Relaxed structures from a DFT study of the aqueous equilibrium [SeO(OH)2] ⇌ [SeO2(OH)]⁻ + H⁺

They can include metastable forms and fragments. Learned potentials proposed many of the starting structures.

A dissolved species (2 H, 3 O and 1 Se atoms, singlet), relaxed in B3LYP-D4 in a continuum of water:
6
pbc="F F F"
Se 0.083 -0.78 -0.158
O 0.724 0.681 -1.01
O 1.454 -1.266 0.573
O -0.69 0.08 1.233
H -1.617 0.284 0.999
H 0.046 1.001 -1.637

A dissolved species (2 O and 1 Se atoms, singlet), relaxed in B3LYP-D4 in a continuum of water:
3
pbc="F F F"
Se 0.304 0.09 -0.529
O -0.84 -1.039 -0.301
O 0.536 0.949 0.83

A dissolved species (2 H, 3 O and 1 Se atoms, singlet), relaxed in B3LYP-D4 in a continuum of water:
6
pbc="F F F"
Se 0.154 0.825 0.264
O 0.304 1.321 -1.284
O -1.376 -0.124 0.086
O 1.296 -0.563 0.402
H -1.683 -0.396 0.973
H 1.305 -1.063 -0.44

A dissolved species with 12 outer waters (26 H, 15 O and 1 Se atoms, singlet), relaxed in B3LYP-D4 in a continuum of water:
42
pbc="F F F"
Se -0.239 1.411 -1.686
O -1.496 1.411 -2.759
O -0.913 0.306 -0.461
O 0.95 0.308 -2.412
H -0.597 0.576 0.474
H 0.569 -0.642 -2.564
O -0.177 1.003 1.92
H 0.072 0.135 2.327
H 0.672 1.488 1.777
O 0.077 -2.092 -2.762
H 0.555 -2.633 -2.08
H -0.847 -2.071 -2.415
O -1.387 -3.906 0.461
H -1.449 -3.682 1.404
H -1.786 -4.788 0.39
O 0.572 -1.46 2.825
H 1.294 -1.656 2.178
H -0.131 -2.095 2.617
O 2.999 0.373 -0.411
H 2.681 1.14 0.12
H 2.37 0.311 -1.158
O 1.161 -3.573 -0.732
H 0.318 -3.741 -0.259
H 1.679 -2.991 -0.128
O -3.481 2.644 -1.183
H -2.881 2.182 -1.812
H -4.155 1.986 -0.954
O -2.321 -1.938 -1.346
H -1.942 -1.116 -0.969
H -2.088 -2.633 -0.694
O -1.833 3.268 0.983
H -1.488 2.443 1.369
H -2.42 2.991 0.239
O 2.046 2.438 1.186
H 1.565 3.218 0.799
H 2.654 2.802 1.846
O 0.501 4.403 0.129
H -0.383 4.051 0.412
H 0.583 5.264 0.565
O 2.547 -1.882 0.974
H 2.754 -1.036 0.485
H 3.395 -2.213 1.306

A dissolved species with 12 outer waters (26 H, 15 O and 1 Se atoms, singlet), relaxed in B3LYP-D4 in a continuum of water:
42
pbc="F F F"
Se 1.391 1.918 1.057
O 1.834 3.088 -0.015
O -0.129 1.403 0.293
O 2.413 0.514 0.633
H -0.684 0.793 0.907
H 2.418 0.312 -0.363
O -1.655 -0.114 1.714
H -1.608 0.172 2.664
H -1.312 -1.04 1.691
O 1.277 -0.105 4.45
H 1.508 -0.603 5.249
H 1.452 -0.725 3.693
O -3.194 -0.599 -0.665
H -2.68 -1.408 -0.888
H -2.857 -0.351 0.22
O 2.434 -0.042 -1.941
H 2.36 0.877 -2.336
H 3.282 -0.4 -2.244
O -1.395 -2.69 -1.245
H -1.614 -3.52 -1.695
H -0.805 -2.181 -1.867
O 1.771 -1.668 2.278
H 2.005 -0.958 1.643
H 0.935 -2.053 1.932
O 2.094 2.48 -2.697
H 1.939 2.768 -1.766
H 1.228 2.58 -3.159
O -0.665 -2.647 1.367
H -0.894 -2.759 0.408
H -1.078 -3.391 1.83
O -0.339 2.609 -4.042
H -0.725 3.497 -4.083
H -0.909 2.111 -3.413
O -1.305 0.724 4.269
H -0.376 0.404 4.41
H -1.839 0.259 4.931
O 0.023 -1.094 -2.882
H 0.916 -0.835 -2.563
H -0.527 -0.295 -2.701
O -1.512 1.092 -2.082
H -0.942 1.32 -1.316
H -2.238 0.559 -1.677

A dissolved species with 12 outer waters (26 H, 15 O and 1 Se atoms, singlet), relaxed in B3LYP-D4 in a continuum of water:
42
pbc="F F F"
Se 1.699 2.193 0.697
O 1.841 2.841 -0.812
O -0.023 1.751 0.646
O 2.405 0.562 0.559
H -0.291 1.186 1.453
H 1.854 -0.072 -0.033
O -2.807 -0.477 -1.043
H -2.317 -0.996 -0.37
H -2.869 0.433 -0.664
O -0.901 0.214 2.546
H -0.983 -0.621 2.023
H -0.272 0.023 3.289
O -0.633 -0.095 -2.673
H -1.478 -0.216 -2.171
H -0.48 0.881 -2.729
O 0.89 -0.334 4.506
H 1.015 0.391 5.136
H 1.746 -0.4 4.01
O 2.257 -2.922 -2.474
H 3.158 -2.666 -2.725
H 1.685 -2.622 -3.225
O -0.136 2.584 -2.684
H 0.586 2.685 -2.014
H 0.235 2.926 -3.511
O -1.093 -1.837 0.768
H -1.148 -2.78 0.985
H -0.271 -1.724 0.226
O -3.295 1.545 2.673
H -4.016 0.911 2.809
H -2.467 1.01 2.739
O 0.445 -2.001 -4.32
H 0.024 -1.269 -3.807
H 0.802 -1.581 -5.117
O 1.022 -1.134 -0.808
H 1.555 -1.802 -1.308
H 0.456 -0.699 -1.503
O 3.166 -0.523 3.007
H 2.915 -0.177 2.12
H 3.426 -1.445 2.854
O -2.8 2.103 -0.015
H -3.07 1.961 0.923
H -1.83 2.192 0.038

A dissolved species (1 H, 3 O and 1 Se atoms, charge -1, singlet), relaxed in B3LYP-D4 in a continuum of water:
5
pbc="F F F"
Se -0.28 -0.728 0.002
O -1.849 -0.19 0.182
O 0.421 -0.673 1.519
O 0.385 0.869 -0.742
H 1.323 0.72 -0.961

A dissolved species (1 H, 3 O and 1 Se atoms, charge -1, singlet), relaxed in B3LYP-D4 in a continuum of water:
5
pbc="F F F"
Se 0.424 -0.155 0.765
O 1.659 0.295 -0.27
O -0.035 -1.689 0.28
O -0.993 0.868 0.09
H -1.055 0.682 -0.866

A dissolved species with 12 outer waters (25 H, 15 O and 1 Se atoms, charge -1, singlet), relaxed in B3LYP-D4 in a continuum of water:
41
pbc="F F F"
Se 0.045 0.461 1.97
O -0.388 1.598 0.81
O 1.707 0.646 2.155
O -0.013 -1.01 0.874
H 0.15 -1.834 1.422
O -1.674 3.412 -3.01
H -2.314 3.711 -2.313
H -2.228 3.109 -3.746
O -1.7 -1.099 -1.328
H -1.319 -0.275 -1.712
H -1.174 -1.193 -0.503
O 1.912 0.323 -2.954
H 1.716 0.128 -3.883
H 1.07 0.705 -2.589
O 2.591 -0.681 4.443
H 2.26 -0.164 3.672
H 2.855 -1.532 4.039
O 3.484 -1.013 0.881
H 3.099 -1.326 0.028
H 2.816 -0.389 1.258
O 3.132 -2.912 2.741
H 3.786 -3.624 2.692
H 3.351 -2.276 2.002
O -3.301 4.189 -0.969
H -4.237 4.275 -1.203
H -3.261 3.425 -0.33
O -3.082 2.118 0.749
H -2.113 1.92 0.8
H -3.478 1.315 0.335
O -0.383 1.258 -1.885
H -0.331 1.419 -0.908
H -0.839 2.041 -2.279
O 0.456 -3.208 2.349
H 0.263 -4.022 1.86
H 1.436 -3.215 2.493
O -4.101 -0.191 -0.422
H -4.646 0.003 -1.2
H -3.254 -0.56 -0.789
O 2.41 -1.935 -1.497
H 2.235 -1.142 -2.067
H 3.064 -2.455 -1.987

A dissolved species with 12 outer waters (25 H, 15 O and 1 Se atoms, charge -1, singlet), relaxed in B3LYP-D4 in a continuum of water:
41
pbc="F F F"
Se -1.59 -0.062 -0.456
O -1.632 1.344 -1.381
O -0.776 0.374 0.957
O -0.251 -0.905 -1.383
H -0.038 -1.772 -0.906
O 0.762 -1.728 4.218
H 1.048 -1.049 4.847
H 1.154 -1.458 3.349
O -2.525 1.211 -3.953
H -2.241 1.291 -3.008
H -2.148 1.988 -4.393
O 1.466 -1.074 1.673
H 0.671 -0.551 1.407
H 2.221 -0.507 1.398
O 3.177 0.849 0.66
H 2.488 1.554 0.783
H 4.01 1.217 0.991
O 2.265 0.222 -1.939
H 1.411 -0.204 -1.707
H 2.701 0.384 -1.075
O 0.754 2.594 -2.015
H -0.113 2.152 -1.855
H 1.374 1.838 -2.124
O 0.423 -3.048 0.021
H 0.947 -2.488 0.639
H -0.396 -3.267 0.531
O -1.905 -3.439 1.443
H -1.884 -2.667 2.067
H -1.918 -4.223 2.011
O -1.739 -1.218 3.041
H -0.925 -1.392 3.566
H -1.438 -0.593 2.34
O 1.007 2.498 0.781
H 0.981 2.682 -0.187
H 0.358 1.759 0.879
O -0.886 -1.086 -4.152
H -0.632 -1.102 -3.207
H -1.463 -0.294 -4.211
O -1.867 3.668 0.149
H -1.848 2.846 -0.391
H -1.003 3.657 0.592

A dissolved species with 12 outer waters (25 H, 15 O and 1 Se atoms, charge -1, singlet), relaxed in B3LYP-D4 in a continuum of water:
41
pbc="F F F"
Se -0.269 -1.678 1.038
O -0.88 -0.108 0.891
O 1.379 -1.554 0.751
O -0.723 -2.368 -0.6
H -1.718 -2.512 -0.618
O 1.459 2.623 1.944
H 0.682 2.319 2.468
H 1.182 2.447 1.016
O 2.708 0.16 2.47
H 2.248 -0.446 1.842
H 2.361 1.055 2.246
O 0.114 -1.184 -2.93
H 0.121 -1.848 -3.635
H -0.218 -1.648 -2.122
O -3.397 -2.608 -0.591
H -3.565 -1.657 -0.343
H -3.772 -2.711 -1.479
O -3.541 -0.02 0.172
H -2.593 -0.001 0.45
H -3.575 0.507 -0.662
O 4.933 -0.578 -1.945
H 3.968 -0.478 -1.754
H 5.181 -1.414 -1.524
O -0.713 1.376 3.239
H -0.163 0.809 3.826
H -0.839 0.824 2.432
O 0.483 1.756 -0.541
H 1.229 1.217 -0.891
H -0.043 1.084 -0.033
O 1.078 -0.289 4.622
H 1.753 -0.15 3.908
H 1.475 0.082 5.423
O 2.262 -0.211 -1.422
H 1.972 -0.722 -0.62
H 1.662 -0.544 -2.124
O -0.969 1.385 -2.898
H -0.663 0.46 -3.035
H -0.488 1.654 -2.08
O -3.6 1.336 -2.234
H -3.883 2.26 -2.162
H -2.642 1.379 -2.496
